Trigonal K3TeO3F3 from first principles

This crystal was derived from Cs3TeO3F3 (R3; itself a constructed crystal) by replacing Cs by K.

The geometry is from r2SCAN (our DFT code, 500 eV cutoff) under symmetry constraints. Single-point runs followed with the hybrid HSE06 (our DFT code) and the hybrid HSE12s+SOC (our DFT code). Values from PBEsol (our DFT code) follow a separate relaxation.

Computing times, on virtual CPUs of a shared AMD EPYC server
Method | k-points | One run
r2SCAN (our DFT code) | 5×5×5 | 52 s on 1 CPU
PBEsol (our DFT code) | 5×5×5 | 31 s on 1 CPU
r2SCAN+D4 (our DFT code) | 5×5×5 | 28 s on 1 CPU
MS0 (VASP) | 5×5×5 | not given
HSE06 (our DFT code) | 3×3×3 | 44 s on 1 CPU
HSE12s+SOC (our DFT code) | 3×3×3 | 2.7 min on 2 CPUs
HSE06+BSE (VASP) | 4×4×4 | not given
One run is the wall time to compute the 10-atom cell from scratch, at fixed geometry with those k-points, plus any analysis of its bands, orbitals and charges, which differs between methods. The time of a method with +BSE in its name includes its semilocal bands and screening, but not the run whose gap it borrows.

HSE12s is a refit of the screened hybrid HSE06, with more exact exchange of half the range.

data_K3TeO3F3
_symmetry_space_group_name_H-M 'R3'
_symmetry_Int_Tables_number 146
_cell_length_a 6.274
_cell_length_b 6.274
_cell_length_c 15.059
_cell_angle_alpha 90
_cell_angle_beta 90
_cell_angle_gamma 120
loop_
_atom_site_label
_atom_site_fract_x
_atom_site_fract_y
_atom_site_fract_z
O1 0.374 0.113 0.1422
F1 0.2727 0.41 0.3305
Te1 0 0 0.7571
K1 0 0 0.0098
K2 0 0 0.244
K3 0 0 0.5054

K has 3 F at 2.62 to 2.80 and 3 O at 2.59 to 2.89 Å; Te has 3 F at 2.02 and 3 O at 1.83 Å.

At 0 K, r2SCAN finds no imaginary vibration at the zone centre.

Property | Method and value
Band gap (eV) | r2SCAN gives 3.54, HSE06 gives 4.73, PBEsol gives 2.75, HSE12s+SOC gives 5.11
Formation energy (eV/atom) | r2SCAN gives −2.148, PBEsol gives −2.006
Volume per atom (Å³) | r2SCAN gives 17.11, PBEsol gives 17.22
Mean static permittivity | r2SCAN gives 6.5, PBEsol gives 6.9
Bulk modulus (GPa) | PBEsol gives 34
Harmonic-mean electron mass (m_e) | r2SCAN gives 0.754, PBEsol gives 0.768

In r2SCAN the gap is nearly direct; the valence edge is mainly O p. In GPAW, PBEsol gives a volume per atom of 16.84 Å³ (while in our DFT code it gives 17.22 Å³). Excitons were added by the Bethe-Salpeter equation (HSE06+BSE, in VASP), on r2SCAN bands moved rigidly to the gap of HSE06. In tests, such excitons' binding energies lay 10 to 90% above those of published calculations. The ions are held still. In a polar crystal their screening weakens the real binding, at times severalfold if it is well under 1 eV. HSE06's gap is often 1 to 3 eV too narrow in a wide-gap crystal, and about 1 eV in a thin film, which puts the excitons too low by as much, and an index up to 15% too high. In HSE06+BSE, the lowest direct exciton's binding energy is 2.91 eV and the lowest bright exciton's energy is 2.78 eV. The binding energy counts from the smallest direct gap, and that exciton is dark or weak.